Relaxed structures from a DFT study of AlH(CH3)2I adsorbed on Al-terminated θ-CuAl2(001)

They can include metastable forms and reference structures, such as a clean host or a free molecule. Learned potentials proposed many of the starting structures, and made any amorphous part.

A slab (Al65C2Cu24H7I), relaxed in rev-vdW-DF2 with the first 48 atoms held:
99
Lattice="12.0884 0 0 0 12.0884 0 0 0 25" pbc="T T F"
Al 3.979 0.957 6
Al 10.023 0.957 6
Al 0.957 2.065 6
Al 7.001 2.065 6
Al 5.088 3.979 6
Al 11.132 3.979 6
Al 2.065 5.088 6
Al 8.11 5.088 6
Al 3.979 7.001 6
Al 10.023 7.001 6
Al 0.957 8.11 6
Al 7.001 8.11 6
Al 5.088 10.023 6
Al 11.132 10.023 6
Al 2.065 11.132 6
Al 8.11 11.132 6
Cu 0 0 7.218
Cu 6.044 0 7.218
Cu 3.022 3.022 7.218
Cu 9.066 3.022 7.218
Cu 0 6.044 7.218
Cu 6.044 6.044 7.218
Cu 3.022 9.066 7.218
Cu 9.066 9.066 7.218
Al 2.065 0.957 8.435
Al 8.11 0.957 8.435
Al 5.088 2.065 8.435
Al 11.132 2.065 8.435
Al 0.957 3.979 8.435
Al 7.001 3.979 8.435
Al 3.979 5.088 8.435
Al 10.023 5.088 8.435
Al 2.065 7.001 8.435
Al 8.11 7.001 8.435
Al 5.088 8.11 8.435
Al 11.132 8.11 8.435
Al 0.957 10.023 8.435
Al 7.001 10.023 8.435
Al 3.979 11.132 8.435
Al 10.023 11.132 8.435
Cu 0 0 9.653
Cu 6.044 0 9.653
Cu 3.022 3.022 9.653
Cu 9.066 3.022 9.653
Cu 0 6.044 9.653
Cu 6.044 6.044 9.653
Cu 3.022 9.066 9.653
Cu 9.066 9.066 9.653
Al 3.957 0.938 10.809
Al 10.025 0.954 10.835
Al 0.959 2.081 10.808
Al 6.997 2.077 10.797
Al 5.091 3.981 10.815
Al 11.158 3.965 10.801
Al 8.121 5.104 10.815
Al 10.018 6.983 10.818
Al 0.959 8.108 10.812
Al 6.987 8.103 10.814
Al 5.106 9.989 10.806
Al 11.151 10.008 10.809
Al 2.076 11.135 10.815
Al 8.121 11.136 10.821
Al 2.079 5.084 10.861
Al 3.982 6.989 10.857
Cu 3.039 3.042 12.139
Cu 9.101 3.019 12.12
Cu 0.014 6.019 12.116
Cu 3.056 9.054 12.12
Cu 9.083 9.058 12.118
Cu 0.003 12.082 12.122
Cu 6.048 12.06 12.114
Cu 6.011 6.039 12.174
Al 5.156 2.06 13.048
Al 2.168 6.93 13.011
Al 6.931 9.912 13.038
Al 2.079 0.947 13.113
Al 8.131 0.934 13.103
Al 11.266 2.17 13.057
Al 7.016 3.923 13.068
Al 10.007 5.12 13.102
Al 8.132 6.979 13.117
Al 11.182 8.127 13.097
Al 0.951 9.984 13.103
Al 3.935 11.166 13.094
Al 9.984 11.168 13.094
Al 1.034 4.03 13.299
Al 5.057 8.078 13.329
Al 4.138 4.91 13.362
H 1.469 4.366 14.905
Al 2.51 5.753 15.357
H 5.229 4.579 15.467
H 3.898 3.379 15.595
C 4.145 4.45 15.624
I 4.644 7.955 15.972
H 4.038 4.778 16.679
C 1.485 6.358 16.928
H 1.291 7.439 16.876
H 0.519 5.834 16.988
H 2.041 6.167 17.859

A slab (Al65C2Cu24H7I), relaxed in rev-vdW-DF2 with the first 48 atoms held:
99
Lattice="12.0884 0 0 0 12.0884 0 0 0 25" pbc="T T F"
Al 3.979 0.957 6
Al 10.023 0.957 6
Al 0.957 2.065 6
Al 7.001 2.065 6
Al 5.088 3.979 6
Al 11.132 3.979 6
Al 2.065 5.088 6
Al 8.11 5.088 6
Al 3.979 7.001 6
Al 10.023 7.001 6
Al 0.957 8.11 6
Al 7.001 8.11 6
Al 5.088 10.023 6
Al 11.132 10.023 6
Al 2.065 11.132 6
Al 8.11 11.132 6
Cu 0 0 7.218
Cu 6.044 0 7.218
Cu 3.022 3.022 7.218
Cu 9.066 3.022 7.218
Cu 0 6.044 7.218
Cu 6.044 6.044 7.218
Cu 3.022 9.066 7.218
Cu 9.066 9.066 7.218
Al 2.065 0.957 8.435
Al 8.11 0.957 8.435
Al 5.088 2.065 8.435
Al 11.132 2.065 8.435
Al 0.957 3.979 8.435
Al 7.001 3.979 8.435
Al 3.979 5.088 8.435
Al 10.023 5.088 8.435
Al 2.065 7.001 8.435
Al 8.11 7.001 8.435
Al 5.088 8.11 8.435
Al 11.132 8.11 8.435
Al 0.957 10.023 8.435
Al 7.001 10.023 8.435
Al 3.979 11.132 8.435
Al 10.023 11.132 8.435
Cu 0 0 9.653
Cu 6.044 0 9.653
Cu 3.022 3.022 9.653
Cu 9.066 3.022 9.653
Cu 0 6.044 9.653
Cu 6.044 6.044 9.653
Cu 3.022 9.066 9.653
Cu 9.066 9.066 9.653
Al 3.964 0.944 10.816
Al 10.015 0.941 10.814
Al 0.943 2.077 10.812
Al 6.991 2.087 10.814
Al 5.101 3.978 10.82
Al 11.134 3.975 10.823
Al 2.063 5.1 10.815
Al 8.126 5.117 10.785
Al 3.955 6.992 10.808
Al 10.015 7.005 10.825
Al 0.926 8.118 10.789
Al 7.002 8.105 10.848
Al 5.103 10.005 10.799
Al 11.13 9.998 10.799
Al 2.065 11.133 10.837
Al 8.122 11.137 10.812
Cu 6.046 0.021 12.12
Cu 3.025 3.027 12.125
Cu 9.071 3.016 12.121
Cu 6.031 6.065 12.126
Cu 12.054 6.052 12.131
Cu 9.053 9.038 12.143
Cu 2.988 9.071 12.123
Cu 0.003 12.071 12.13
Al 9.893 5.176 13.033
Al 0.795 9.868 13.034
Al 2.111 0.917 13.095
Al 8.163 0.91 13.086
Al 5.149 2.138 13.085
Al 11.174 2.09 13.096
Al 0.929 3.958 13.105
Al 7.007 4.001 13.107
Al 3.92 5.143 13.09
Al 2.045 6.989 13.104
Al 5.082 8.169 13.079
Al 6.956 10.023 13.091
Al 3.967 11.149 13.106
Al 10.008 11.124 13.111
Al 8.025 7.037 13.262
Al 11.007 8.003 13.326
H 7.632 7.446 14.885
H 8.665 4.521 16.047
I 10.739 7.724 16.124
Al 8.136 7.034 16.466
H 6.98 4.74 16.576
C 8.015 5.091 16.73
H 7.487 9.414 17.224
C 7.308 8.397 17.606
H 6.217 8.249 17.658
H 8.301 4.818 17.759
H 7.695 8.355 18.636

A slab (Al65C2Cu24H7I), relaxed in rev-vdW-DF2 with the first 48 atoms held:
99
Lattice="12.0884 0 0 0 12.0884 0 0 0 25" pbc="T T F"
Al 3.979 0.957 6
Al 10.023 0.957 6
Al 0.957 2.065 6
Al 7.001 2.065 6
Al 5.088 3.979 6
Al 11.132 3.979 6
Al 2.065 5.088 6
Al 8.11 5.088 6
Al 3.979 7.001 6
Al 10.023 7.001 6
Al 0.957 8.11 6
Al 7.001 8.11 6
Al 5.088 10.023 6
Al 11.132 10.023 6
Al 2.065 11.132 6
Al 8.11 11.132 6
Cu 0 0 7.218
Cu 6.044 0 7.218
Cu 3.022 3.022 7.218
Cu 9.066 3.022 7.218
Cu 0 6.044 7.218
Cu 6.044 6.044 7.218
Cu 3.022 9.066 7.218
Cu 9.066 9.066 7.218
Al 2.065 0.957 8.435
Al 8.11 0.957 8.435
Al 5.088 2.065 8.435
Al 11.132 2.065 8.435
Al 0.957 3.979 8.435
Al 7.001 3.979 8.435
Al 3.979 5.088 8.435
Al 10.023 5.088 8.435
Al 2.065 7.001 8.435
Al 8.11 7.001 8.435
Al 5.088 8.11 8.435
Al 11.132 8.11 8.435
Al 0.957 10.023 8.435
Al 7.001 10.023 8.435
Al 3.979 11.132 8.435
Al 10.023 11.132 8.435
Cu 0 0 9.653
Cu 6.044 0 9.653
Cu 3.022 3.022 9.653
Cu 9.066 3.022 9.653
Cu 0 6.044 9.653
Cu 6.044 6.044 9.653
Cu 3.022 9.066 9.653
Cu 9.066 9.066 9.653
Al 3.966 0.961 10.817
Al 10.024 0.957 10.838
Al 0.95 2.095 10.789
Al 6.995 2.076 10.811
Al 5.099 3.973 10.82
Al 11.156 3.979 10.797
Al 2.06 5.098 10.829
Al 8.13 5.093 10.812
Al 3.948 6.989 10.78
Al 10.021 6.985 10.813
Al 0.961 8.11 10.841
Al 6.98 8.117 10.818
Al 5.087 10.01 10.822
Al 11.149 10.009 10.796
Al 8.124 11.146 10.817
Al 2.074 11.159 10.807
Cu 12.084 0.036 12.121
Cu 9.09 3.016 12.128
Cu 3.026 3.063 12.13
Cu 6.058 6.037 12.123
Cu 0.041 6.061 12.148
Cu 3 9.084 12.129
Cu 9.045 9.06 12.121
Cu 6.04 12.08 12.126
Al 11.286 2.223 13.043
Al 3.889 5.24 13.011
Al 8.149 0.91 13.098
Al 2.068 0.996 13.113
Al 5.121 2.092 13.099
Al 6.986 3.933 13.094
Al 10.056 5.085 13.12
Al 8.177 6.931 13.081
Al 5.056 8.095 13.119
Al 11.137 8.158 13.087
Al 0.893 10.029 13.071
Al 6.924 9.953 13.082
Al 10.007 11.141 13.106
Al 3.914 11.203 13.086
Al 1.071 4.095 13.313
Al 2.028 7.112 13.302
H 1.375 4.389 14.977
H 4.535 5.088 15.879
I 1.639 7.502 16.078
H 4.144 3.414 16.336
Al 2.008 4.849 16.497
C 3.936 4.472 16.57
H 11.756 4.542 17.541
H 4.32 4.664 17.586
C 0.693 4.253 17.821
H 0.714 3.156 17.922
H 0.898 4.678 18.817

A slab (Al65C2Cu24H7I), relaxed in rev-vdW-DF2 with the first 48 atoms held:
99
Lattice="12.0884 0 0 0 12.0884 0 0 0 25" pbc="T T F"
Al 3.979 0.957 6
Al 10.023 0.957 6
Al 0.957 2.065 6
Al 7.001 2.065 6
Al 5.088 3.979 6
Al 11.132 3.979 6
Al 2.065 5.088 6
Al 8.11 5.088 6
Al 3.979 7.001 6
Al 10.023 7.001 6
Al 0.957 8.11 6
Al 7.001 8.11 6
Al 5.088 10.023 6
Al 11.132 10.023 6
Al 2.065 11.132 6
Al 8.11 11.132 6
Cu 0 0 7.218
Cu 6.044 0 7.218
Cu 3.022 3.022 7.218
Cu 9.066 3.022 7.218
Cu 0 6.044 7.218
Cu 6.044 6.044 7.218
Cu 3.022 9.066 7.218
Cu 9.066 9.066 7.218
Al 2.065 0.957 8.435
Al 8.11 0.957 8.435
Al 5.088 2.065 8.435
Al 11.132 2.065 8.435
Al 0.957 3.979 8.435
Al 7.001 3.979 8.435
Al 3.979 5.088 8.435
Al 10.023 5.088 8.435
Al 2.065 7.001 8.435
Al 8.11 7.001 8.435
Al 5.088 8.11 8.435
Al 11.132 8.11 8.435
Al 0.957 10.023 8.435
Al 7.001 10.023 8.435
Al 3.979 11.132 8.435
Al 10.023 11.132 8.435
Cu 0 0 9.653
Cu 6.044 0 9.653
Cu 3.022 3.022 9.653
Cu 9.066 3.022 9.653
Cu 0 6.044 9.653
Cu 6.044 6.044 9.653
Cu 3.022 9.066 9.653
Cu 9.066 9.066 9.653
Al 3.965 0.945 10.812
Al 10.015 0.924 10.791
Al 0.945 2.061 10.815
Al 6.998 2.069 10.834
Al 5.099 3.968 10.819
Al 11.141 3.954 10.806
Al 2.066 5.103 10.821
Al 8.13 5.102 10.794
Al 3.957 6.995 10.817
Al 10.031 7.003 10.848
Al 0.929 8.125 10.785
Al 6.995 8.126 10.811
Al 5.104 10.017 10.812
Al 11.128 10.014 10.832
Al 2.068 11.133 10.826
Al 8.133 11.131 10.796
Cu 6.058 0.01 12.125
Cu 3.017 3.029 12.127
Cu 9.062 2.985 12.121
Cu 12.067 6.029 12.123
Cu 6.02 6.05 12.123
Cu 3.031 9.073 12.12
Cu 12.08 12.049 12.134
Cu 9.096 9.049 12.152
Al 8.252 0.801 13.035
Al 0.874 9.886 13.044
Al 2.087 0.929 13.105
Al 11.146 2.044 13.102
Al 5.129 2.119 13.093
Al 0.9 3.921 13.09
Al 6.989 3.973 13.107
Al 9.974 5.069 13.083
Al 3.892 5.165 13.081
Al 8.121 6.934 13.07
Al 2.023 7.027 13.126
Al 5.143 8.176 13.083
Al 7.013 10.025 13.11
Al 3.956 11.176 13.096
Al 11.096 8.016 13.276
Al 10.115 11.018 13.323
H 10.762 7.62 14.915
H 7.74 8.235 15.897
I 10.559 10.775 16.108
Al 10.268 8.104 16.477
H 8.139 6.657 16.621
C 8.348 7.738 16.673
H 0.597 7.819 17.329
H 7.981 8.098 17.648
C 11.69 7.511 17.687
H 11.694 6.412 17.775
H 11.559 7.922 18.7

A slab (Al65C2Cu24H7I), relaxed in rev-vdW-DF2 with the first 48 atoms held:
99
Lattice="12.0884 0 0 0 12.0884 0 0 0 25" pbc="T T F"
Al 3.979 0.957 6
Al 10.023 0.957 6
Al 0.957 2.065 6
Al 7.001 2.065 6
Al 5.088 3.979 6
Al 11.132 3.979 6
Al 2.065 5.088 6
Al 8.11 5.088 6
Al 3.979 7.001 6
Al 10.023 7.001 6
Al 0.957 8.11 6
Al 7.001 8.11 6
Al 5.088 10.023 6
Al 11.132 10.023 6
Al 2.065 11.132 6
Al 8.11 11.132 6
Cu 0 0 7.218
Cu 6.044 0 7.218
Cu 3.022 3.022 7.218
Cu 9.066 3.022 7.218
Cu 0 6.044 7.218
Cu 6.044 6.044 7.218
Cu 3.022 9.066 7.218
Cu 9.066 9.066 7.218
Al 2.065 0.957 8.435
Al 8.11 0.957 8.435
Al 5.088 2.065 8.435
Al 11.132 2.065 8.435
Al 0.957 3.979 8.435
Al 7.001 3.979 8.435
Al 3.979 5.088 8.435
Al 10.023 5.088 8.435
Al 2.065 7.001 8.435
Al 8.11 7.001 8.435
Al 5.088 8.11 8.435
Al 11.132 8.11 8.435
Al 0.957 10.023 8.435
Al 7.001 10.023 8.435
Al 3.979 11.132 8.435
Al 10.023 11.132 8.435
Cu 0 0 9.653
Cu 6.044 0 9.653
Cu 3.022 3.022 9.653
Cu 9.066 3.022 9.653
Cu 0 6.044 9.653
Cu 6.044 6.044 9.653
Cu 3.022 9.066 9.653
Cu 9.066 9.066 9.653
Al 3.954 0.958 10.799
Al 10.019 0.954 10.823
Al 0.961 2.073 10.824
Al 6.985 2.074 10.814
Al 5.093 3.966 10.812
Al 11.162 3.962 10.785
Al 2.061 5.086 10.848
Al 8.13 5.097 10.814
Al 3.961 6.985 10.799
Al 10.021 6.988 10.82
Al 0.948 8.133 10.808
Al 6.987 8.125 10.816
Al 5.088 10.024 10.837
Al 11.144 10.026 10.815
Al 8.121 11.145 10.812
Al 2.074 11.162 10.789
Cu 0.008 0.034 12.131
Cu 2.994 3.035 12.144
Cu 9.061 3.017 12.122
Cu 6.064 6.042 12.12
Cu 0.021 6.057 12.126
Cu 3.026 9.1 12.123
Cu 9.071 9.063 12.125
Cu 6.026 12.085 12.13
Al 11.221 2.196 13.032
Al 3.823 11.294 13.034
Al 8.134 0.914 13.096
Al 5.08 2.08 13.11
Al 6.954 3.926 13.086
Al 3.978 5.133 13.091
Al 10.044 5.082 13.106
Al 8.181 6.94 13.085
Al 2.125 7.006 13.08
Al 5.106 8.122 13.106
Al 11.187 8.168 13.089
Al 0.944 10.044 13.104
Al 6.962 9.978 13.095
Al 10.002 11.16 13.105
Al 1.957 1.083 13.328
Al 0.993 4.065 13.263
H 1.396 4.457 14.889
H 10.547 3.406 16.03
I 1.671 1.351 16.125
Al 0.967 3.95 16.466
H 10.753 5.094 16.554
C 11.11 4.062 16.713
H 3.334 4.606 17.257
C 2.311 4.782 17.625
H 10.831 3.778 17.742
H 2.158 5.873 17.674
H 2.256 4.395 18.654
